Relaxed point defects in GaIn2As3 (Imm2)

Each is one defect in a periodic cell, named by the atoms that it adds and removes. Nearby atoms may have rearranged, and its site needn't be the most stable one. Unless it was free, the lattice is the bulk crystal's, which may come from another functional.

In in place of one As atom (As23Ga8In17, charge -1, atomic moments summing to 0.6 μB), relaxed in r2SCAN:
48
Lattice="8.4123 0 -5.9734 -8.4123 0 -5.9734 0 12.6378 0" pbc="T T T"
As -2.055 4.339 -10.465
As -2.069 8.318 -10.432
As 2.1 8.338 -10.42
In -2.052 2.091 -9.099
Ga -2.08 6.319 -9.025
Ga 2.108 6.315 -9.048
In -2.096 10.559 -9.031
In 2.153 2.129 -8.926
In 2.073 10.573 -8.933
As -4.209 6.334 -7.702
As 0.017 6.307 -7.671
As 4.198 6.306 -7.669
As -4.13 2.05 -7.533
As -4.19 10.643 -7.461
As -0.004 1.997 -7.441
As 4.256 2.016 -7.402
As -0.042 10.58 -7.385
As 4.212 10.586 -7.408
Ga -4.097 0.074 -6.07
In -4.212 4.245 -6.083
In -4.232 8.407 -6.055
In -0.002 4.23 -6.034
In 4.223 4.248 -6.01
In -0.015 8.363 -5.997
In 4.232 8.374 -6.007
Ga 0.02 12.618 -6.029
Ga 4.179 12.611 -6.027
In -6.308 12.617 -4.782
As -2.043 0.004 -4.703
As 2.101 12.629 -4.685
As 6.252 12.624 -4.715
As -6.301 4.298 -4.482
As -2.127 4.327 -4.494
As 2.103 4.286 -4.461
As -2.144 8.302 -4.471
As 2.11 8.336 -4.455
In -2.112 2.096 -3.096
Ga -2.122 6.311 -3.057
Ga 2.104 6.313 -3.08
In -2.146 10.543 -3.082
In 2.11 2.054 -3.031
In 2.094 10.565 -3.023
As 0.005 6.322 -1.729
As -0.04 2.012 -1.53
As -0.058 10.61 -1.522
In 0.024 4.228 -0.115
In 0.018 8.397 -0.082
Ga -0.089 12.63 -0.096

As in place of one Ga atom (As49Ga15In32, charge +2), relaxed in r2SCAN:
96
Lattice="8.4123 0 -11.9468 8.4123 0 11.9468 8.4123 -12.6378 0" pbc="T T T"
As 14.703 -8.315 -10.439
As 10.534 -4.325 -10.44
In 14.746 -10.503 -9
In 10.494 -2.14 -8.996
As 12.618 -6.321 -7.667
As 12.62 -10.631 -7.471
As 12.621 -2.009 -7.469
As 16.825 -10.621 -7.429
As 8.413 -2.019 -7.428
In 12.622 -8.4 -6.04
In 16.824 -8.375 -6.026
In 8.412 -4.266 -6.027
In 12.615 -4.241 -6.041
Ga 8.412 -0.001 -6.035
As 6.311 -0.001 -4.69
As 10.513 -0.001 -4.69
As 10.506 -8.345 -4.465
As 14.72 -8.323 -4.464
As 18.929 -8.323 -4.464
As 6.307 -4.317 -4.464
As 10.517 -4.317 -4.464
As 14.731 -4.295 -4.465
In 10.581 -10.59 -3.09
In 14.74 -10.558 -3.065
In 18.907 -10.558 -3.065
Ga 10.522 -6.329 -3.064
Ga 14.715 -6.311 -3.063
In 6.328 -2.082 -3.065
In 10.495 -2.082 -3.065
In 14.655 -2.05 -3.089
As 8.412 -6.344 -1.721
As 12.618 -6.321 -1.711
As 16.824 -6.297 -1.72
As 8.411 -10.615 -1.499
As 12.636 -10.612 -1.485
As 16.824 -10.613 -1.476
As 21.011 -10.611 -1.485
As 4.223 -2.03 -1.485
As 8.412 -2.027 -1.476
As 12.6 -2.03 -1.486
As 16.824 -2.021 -1.493
In 12.634 -8.381 -0.068
In 16.824 -8.374 -0.07
In 21.015 -8.38 -0.068
In 4.222 -4.261 -0.068
In 8.412 -4.266 -0.071
In 12.602 -4.261 -0.069
Ga 4.241 -0.002 -0.138
Ga 8.412 -0.001 -0.097
Ga 12.582 -0.003 -0.139
In 8.412 -8.351 -0.009
In 16.825 -4.29 -0.01
As 2.118 -0.004 1.301
As 6.304 -0.001 1.285
As 10.52 -0.001 1.285
As 14.706 -0.004 1.3
As 10.533 -8.316 1.508
As 14.726 -8.328 1.508
As 18.923 -8.327 1.508
As 6.314 -4.313 1.508
As 10.511 -4.313 1.507
As 14.703 -4.325 1.507
In 14.726 -10.559 2.909
In 18.924 -10.559 2.909
In 10.491 -10.504 2.948
Ga 6.307 -6.31 2.927
Ga 10.517 -6.31 2.926
Ga 14.719 -6.331 2.926
Ga 18.929 -6.331 2.926
In 6.314 -2.082 2.909
In 10.511 -2.082 2.909
In 14.744 -2.141 2.95
As 8.412 -6.32 4.269
As 12.618 -6.32 4.279
As 16.824 -6.321 4.268
As 12.618 -10.63 4.476
As 16.825 -10.627 4.484
As 8.413 -2.015 4.484
As 12.617 -2.009 4.477
In 12.614 -8.399 5.907
In 16.824 -8.399 5.897
In 8.412 -4.242 5.898
In 12.622 -4.241 5.906
Ga 4.182 0 5.88
Ga 8.412 -0.002 5.873
Ga 12.642 -0.001 5.879
As 6.3 -0.002 7.217
As 10.524 -0.002 7.217
As 14.731 -8.344 7.482
As 10.507 -4.295 7.482
In 14.653 -10.59 8.856
Ga 10.521 -6.311 8.883
Ga 14.714 -6.328 8.883
In 10.58 -2.05 8.858
As 12.618 -6.32 10.236
As 16.823 -12.635 11.859

As in place of one In atom (As49Ga16In31, charge +2), loosely relaxed in r2SCAN:
96
Lattice="8.4123 0 -11.9468 8.4123 0 11.9468 8.4123 -12.6378 0" pbc="T T T"
As 14.712 -8.329 -10.477
As 10.509 -4.293 -10.444
In 14.673 -10.52 -9.039
Ga 14.666 -6.366 -9.036
In 10.52 -2.055 -9.044
As 12.585 -6.301 -7.69
As 12.597 -10.639 -7.464
As 12.617 -2.007 -7.469
As 8.411 -1.929 -7.482
As 16.822 -10.507 -7.385
In 12.588 -8.393 -6.117
Ga 16.823 -12.611 -5.983
As 16.821 -8.38 -6.037
In 8.41 -4.185 -6.05
In 12.604 -4.227 -6.05
As 6.29 -0.012 -4.693
As 10.53 -0.011 -4.692
As 14.794 -8.333 -4.56
As 18.852 -8.331 -4.561
As 10.531 -8.33 -4.476
As 6.31 -4.286 -4.475
As 10.512 -4.286 -4.475
As 14.706 -4.278 -4.475
In 10.51 -10.569 -3.075
In 14.75 -10.605 -3.056
In 18.896 -10.602 -3.058
Ga 10.514 -6.307 -3.088
Ga 14.771 -6.279 -3.091
In 6.3 -2.077 -3.035
In 10.52 -2.077 -3.036
In 14.713 -2.059 -3.035
As 12.639 -6.336 -1.759
As 8.41 -6.317 -1.731
As 16.823 -6.313 -1.702
As 8.41 -10.619 -1.5
As 12.621 -10.604 -1.512
As 16.823 -10.617 -1.469
As 21.024 -10.605 -1.512
As 4.204 -2.017 -1.454
As 8.41 -2.016 -1.477
As 12.616 -2.018 -1.454
As 16.823 -1.996 -1.475
Ga 12.625 -12.615 -0.084
Ga 21.019 -12.616 -0.085
In 8.411 -8.388 -0.1
In 12.641 -8.384 -0.089
In 16.823 -8.384 -0.057
In 21.005 -8.385 -0.089
In 4.196 -4.272 -0.071
In 8.411 -4.256 -0.078
In 12.625 -4.273 -0.071
In 16.823 -4.224 -0.071
Ga 8.41 -0.008 -0.077
As 10.505 -12.605 1.282
As 23.139 -12.606 1.282
As 6.309 -0.001 1.273
As 10.51 -0.001 1.273
As 10.522 -8.329 1.471
As 14.721 -8.326 1.511
As 18.925 -8.327 1.51
As 6.325 -4.339 1.521
As 10.496 -4.34 1.521
As 14.726 -4.293 1.502
In 14.741 -10.569 2.906
In 18.903 -10.569 2.906
In 10.557 -10.519 2.909
Ga 10.566 -6.366 2.911
Ga 14.745 -6.305 2.896
Ga 18.899 -6.306 2.896
In 6.299 -2.08 2.901
In 10.522 -2.08 2.9
In 14.713 -2.055 2.904
As 8.41 -6.392 4.325
As 12.647 -6.3 4.257
As 16.822 -6.284 4.277
As 12.634 -10.64 4.483
As 16.822 -10.636 4.501
As 8.411 -2.04 4.461
As 12.617 -2.007 4.478
In 12.645 -8.393 5.829
In 16.823 -8.385 5.884
In 12.629 -4.226 5.897
Ga 4.216 -0.01 5.892
Ga 8.41 -0.028 5.889
Ga 12.603 -0.009 5.891
In 8.411 -4.217 5.952
As 6.31 -0.01 7.247
As 10.511 -0.01 7.247
As 14.702 -8.33 7.47
As 10.527 -4.279 7.472
In 14.723 -10.569 8.871
Ga 10.462 -6.28 8.855
Ga 14.718 -6.308 8.859
In 10.519 -2.059 8.912
As 12.594 -6.336 10.189
Ga 16.821 -12.617 11.867

Ga in place of one As atom (As47Ga17In32, charge -2), relaxed in r2SCAN:
96
Lattice="8.4123 0 -11.9468 8.4123 0 11.9468 8.4123 -12.6378 0" pbc="T T T"
As 14.731 -8.341 -10.442
As 10.517 -4.324 -10.412
In 10.517 -1.975 -9.106
In 14.749 -10.585 -9.023
As 12.611 -6.332 -7.694
As 12.626 -10.63 -7.455
As 16.847 -10.605 -7.442
As 8.436 -2.036 -7.444
As 12.597 -2.035 -7.443
In 16.822 -8.386 -6.051
In 8.41 -4.253 -6.051
In 12.623 -4.253 -6.051
Ga 8.407 -0.002 -6.072
In 12.62 -8.394 -6.043
As 6.317 -0.001 -4.698
As 10.516 -0.001 -4.702
As 10.516 -8.333 -4.467
As 14.728 -8.308 -4.475
As 18.929 -8.324 -4.472
As 6.317 -4.332 -4.475
As 10.516 -4.316 -4.472
As 14.716 -4.331 -4.474
In 18.928 -10.565 -3.061
In 14.72 -10.547 -3.079
Ga 10.516 -6.32 -3.058
In 6.308 -2.093 -3.079
In 10.516 -2.075 -3.061
In 14.726 -2.092 -3.078
In 10.516 -10.563 -3.026
Ga 14.722 -6.32 -3.048
As 8.414 -6.317 -1.694
As 12.618 -6.317 -1.693
As 16.826 -6.323 -1.694
As 8.382 -10.63 -1.499
As 12.651 -10.63 -1.501
As 16.822 -10.636 -1.491
As 21.036 -10.636 -1.491
As 4.24 -2.01 -1.5
As 8.41 -2.005 -1.491
As 12.624 -2.004 -1.491
As 16.795 -2.01 -1.499
In 8.439 -8.413 -0.067
In 12.593 -8.414 -0.068
In 16.817 -8.408 -0.068
In 21.039 -8.408 -0.069
In 4.182 -4.226 -0.068
In 8.406 -4.233 -0.068
In 12.627 -4.232 -0.068
In 16.852 -4.227 -0.068
Ga 8.405 -0.001 -0.058
Ga 12.627 -0.001 -0.058
Ga 0.064 -0.001 -0.033
Ga 4.142 -0.001 -0.036
Ga 2.104 0 1.232
As 6.306 -0.001 1.256
As 10.516 -0.001 1.266
As 14.725 -0.001 1.258
As 18.929 -8.376 1.497
As 10.517 -8.315 1.535
As 14.713 -8.341 1.505
As 6.301 -4.299 1.505
As 10.517 -4.264 1.498
As 14.732 -4.299 1.504
In 10.515 -10.664 2.843
In 14.694 -10.586 2.923
In 18.927 -10.587 2.926
Ga 6.309 -6.32 2.901
Ga 10.516 -6.291 2.875
Ga 14.722 -6.32 2.901
Ga 18.928 -6.349 2.874
In 6.282 -2.054 2.923
In 10.515 -2.053 2.926
In 14.749 -2.055 2.924
As 8.421 -6.308 4.253
As 12.611 -6.308 4.253
As 16.833 -6.332 4.252
As 12.596 -10.605 4.504
As 16.816 -10.63 4.491
As 8.404 -2.01 4.491
As 12.627 -2.01 4.491
In 12.622 -8.387 5.896
In 16.824 -8.393 5.903
In 8.411 -4.246 5.904
In 12.62 -4.247 5.904
Ga 4.214 -0.002 5.876
Ga 8.415 -0.001 5.906
Ga 12.617 -0.001 5.906
As 6.303 -0.001 7.25
As 10.516 -0.001 7.266
As 14.716 -8.309 7.472
As 10.516 -4.307 7.48
In 14.726 -10.548 8.868
Ga 10.516 -6.321 8.889
Ga 14.722 -6.32 8.898
In 10.517 -2.077 8.921
As 12.618 -6.323 10.253
